Relaxed structures: AuAl2 on CdTe(001)

The contact is strained to fit the semiconductor's face, in one or more orientations, and the learned potential PET-MAD chose the terminations. DFT then relaxed each cell, with the semiconductor's middle held.

A periodic cell with two interfaces (Al39Au20Cd28Te33), relaxed in r2SCAN:
120
Lattice="9.2781 0 0 0 9.2781 0 -0.8729 -4.2873 38.5886" pbc="T T T"
Cd 2.32 2.32 0
Cd 6.959 2.32 0
Cd 2.32 6.959 0
Cd 6.959 6.959 0
Te 2.32 0 1.64
Te 6.959 0 1.64
Te 2.32 4.639 1.64
Te 6.959 4.639 1.64
Cd 0 0 3.28
Cd 4.639 0 3.28
Cd 0 4.639 3.28
Cd 4.639 4.639 3.28
Te 0 2.319 4.92
Te 4.639 2.319 4.92
Te 0 6.959 4.92
Te 4.639 6.959 4.92
Cd 6.965 2.261 6.546
Cd 6.958 7.019 6.537
Cd 2.314 2.365 6.573
Cd 2.327 6.902 6.559
Te 7.01 4.647 8.083
Te 2.227 -0.018 8.151
Te 6.947 -0.006 8.251
Te 2.324 4.643 8.281
Cd 4.511 0.033 9.75
Cd 4.765 4.67 9.759
Cd -0.005 -0.196 9.925
Cd -0.096 4.788 9.867
Te 0.095 2.327 11.341
Te 4.929 2.323 11.405
Te 4.764 6.988 11.429
Te 0.047 6.904 11.688
Al 7.222 1.948 12.87
Al 7.02 7.316 12.916
Al 4.086 3.175 13.858
Al 4.209 5.897 13.88
Te 2.141 0.202 13.973
Al 1.046 2.694 13.974
Al 6.513 4.445 14.029
Au 7.134 0.009 14.43
Au 2.389 4.62 15.107
Au 8.025 2.776 15.202
Au 6.252 6.663 15.278
Au 4.392 1.079 15.357
Al 8.175 -1.693 16.718
Al 2.293 -0.023 16.669
Al -0.375 0.921 16.744
Al 0.579 3.748 16.729
Al 4.305 5.666 16.749
Al 1.528 6.519 16.661
Al 5.258 -0.849 16.834
Al 6.177 1.953 16.85
Al 3.381 2.903 16.835
Al 7.107 4.728 16.799
Au 3.332 -1.769 18.245
Au 1.509 1.861 18.24
Au 5.229 3.812 18.326
Au -0.299 5.633 18.258
Au 7.101 0.087 18.403
Al 8.045 -1.789 19.82
Al 5.206 -0.858 19.832
Al 3.367 2.799 19.796
Al 0.595 3.748 19.768
Al 7.111 4.715 19.802
Al 4.266 5.656 19.798
Al 1.506 6.575 19.823
Al 2.453 0.043 19.894
Al -0.313 1.028 19.893
Al 6.14 1.956 19.888
Au 2.412 4.655 21.303
Au 6.19 6.557 21.323
Au 0.563 -0.836 21.425
Au 4.325 0.992 21.442
Au 8.024 2.901 21.375
Al 4.3 5.628 22.692
Al 1.584 6.581 22.795
Al 7.958 -1.722 22.931
Al 5.18 -0.928 22.905
Al 3.346 2.843 22.862
Al 0.55 3.837 22.935
Al 2.462 0.012 23.001
Al -0.351 1.046 22.97
Al 6.164 2.043 22.966
Al 7.091 4.744 22.976
Au 3.427 -2.009 24.4
Au 7.005 0.077 24.41
Au 1.546 2.019 24.432
Au 5.029 3.926 24.426
Au -0.248 5.827 24.396
Al 2.397 4.639 24.977
Al 1.376 -1.893 25.811
Al 5.481 -1.686 25.781
Te 6.067 5.18 26.895
Te 1.257 0.523 26.971
Te 6.028 0.544 27.136
Te 1.491 5.259 27.486
Cd 3.578 0.404 28.627
Cd 8.329 0.33 28.767
Cd 8.217 4.945 28.766
Cd 4.005 5.136 28.864
Te 3.766 2.713 30.342
Te 8.397 -1.987 30.392
Te 3.787 -1.812 30.432
Te 8.374 2.659 30.412
Cd 1.449 -1.976 32.027
Cd 6.109 -1.952 32.05
Cd 1.463 2.682 32.013
Cd 6.046 2.66 32.032
Te 1.447 0.352 33.668
Te 6.086 0.352 33.668
Te 1.447 4.991 33.668
Te 6.086 4.991 33.668
Cd 3.766 0.352 35.308
Cd 8.405 0.352 35.308
Cd 3.766 4.991 35.308
Cd 8.405 4.991 35.308
Te 3.766 -1.968 36.948
Te 8.405 -1.968 36.948
Te 3.766 2.671 36.948
Te 8.405 2.671 36.948

A periodic cell with two interfaces (Al36Au21Cd28Te32), relaxed in r2SCAN:
117
Lattice="9.2781 0 0 0 9.2781 0 -3.4455 2.7479 37.2154" pbc="T T T"
Cd 2.32 2.32 0
Cd 6.959 2.32 0
Cd 2.32 6.959 0
Cd 6.959 6.959 0
Te 2.32 4.639 1.64
Te 6.959 4.639 1.64
Te 2.32 9.278 1.64
Te 6.959 9.278 1.64
Cd 0 4.639 3.28
Cd 4.639 4.639 3.28
Cd 0 9.278 3.28
Cd 4.639 9.278 3.28
Te 0 2.32 4.92
Te 4.639 2.32 4.92
Te 0 6.959 4.92
Te 4.639 6.959 4.92
Cd 6.96 2.241 6.561
Cd 2.324 2.337 6.565
Cd 2.299 6.939 6.564
Cd 6.965 7.004 6.553
Te 6.979 4.632 8.115
Te 2.283 4.647 8.244
Te 2.322 9.281 8.16
Te 7.089 9.264 8.294
Cd 4.706 4.422 9.771
Cd 4.713 8.937 9.806
Cd -0.079 4.899 9.885
Cd 0.133 9.818 9.997
Te 3.846 1.979 11.134
Te 0.8 7.281 11.334
Te 4.915 6.625 11.542
Te -0.754 2.777 11.684
Au 2.571 5.822 13.074
Au -0.725 8.834 13.136
Au 5.714 2.79 13.2
Al 0.718 4.002 13.62
Al 6.703 7.094 13.567
Al 3.83 1.091 13.707
Al 3.571 3.888 14.35
Al 0.494 6.855 14.267
Al 6.672 9.954 14.369
Au -1.309 5.223 14.845
Au 4.82 8.318 14.911
Au 1.85 2.119 14.962
Al 6.25 3.458 15.531
Al 3.112 6.533 15.513
Al 0.054 9.644 15.462
Al -0.21 3.195 16.17
Al 5.949 6.295 16.177
Al 2.831 9.368 16.25
Au 1.074 7.574 16.706
Au 7.306 1.413 16.75
Au 4.191 4.533 16.765
Al -0.668 5.831 17.324
Al 5.532 8.972 17.33
Al 2.459 2.773 17.384
Al -0.86 8.722 18.036
Al 5.325 2.547 18.058
Al 2.217 5.639 18.088
Au 0.447 3.867 18.601
Au 6.636 6.973 18.59
Au 3.552 10.062 18.644
Al 1.777 8.286 19.149
Al -1.308 2.088 19.163
Al 4.876 5.208 19.173
Al 1.54 1.877 19.892
Al -1.539 4.965 19.85
Al 4.681 8.093 19.881
Au 5.993 3.227 20.465
Au 2.933 6.359 20.521
Au -0.184 9.372 20.456
Al 1.145 4.591 20.977
Al 7.311 7.624 21.034
Al 4.221 10.75 21.055
Al 3.975 4.302 21.703
Al 7.049 10.439 21.69
Al 0.865 7.364 21.757
Au 2.183 2.595 22.301
Au -0.882 5.577 22.276
Au 5.282 8.712 22.368
Al 0.544 10.016 22.835
Al 6.629 3.85 22.879
Al 3.636 6.925 22.965
Al 0.144 3.594 23.514
Al 6.494 6.694 23.6
Al 3.395 9.973 23.642
Au -1.553 10.983 24.019
Au 4.675 4.839 24.135
Au 1.64 8.134 24.086
Te -1.575 8.154 25.551
Te 3.876 2.476 25.663
Te 3.205 6.601 25.876
Te -0.767 3.539 26.085
Cd 0.662 7.255 27.216
Cd 5.584 7.464 27.333
Cd 1.559 2.672 27.404
Cd 6.061 2.675 27.455
Te 1.219 9.578 28.92
Te 5.838 5.101 28.974
Te 1.207 5.065 29.051
Te 5.848 9.682 29.109
Cd -1.128 5.063 30.649
Cd 3.546 5.087 30.653
Cd -1.036 9.706 30.655
Cd 3.474 9.7 30.665
Te -1.126 2.748 32.295
Te 3.513 2.748 32.295
Te -1.126 7.387 32.295
Te 3.513 7.387 32.295
Cd 1.194 2.748 33.935
Cd 5.833 2.748 33.935
Cd 1.194 7.387 33.935
Cd 5.833 7.387 33.935
Te 1.194 5.067 35.575
Te 5.833 5.067 35.575
Te 1.194 9.706 35.575
Te 5.833 9.706 35.575
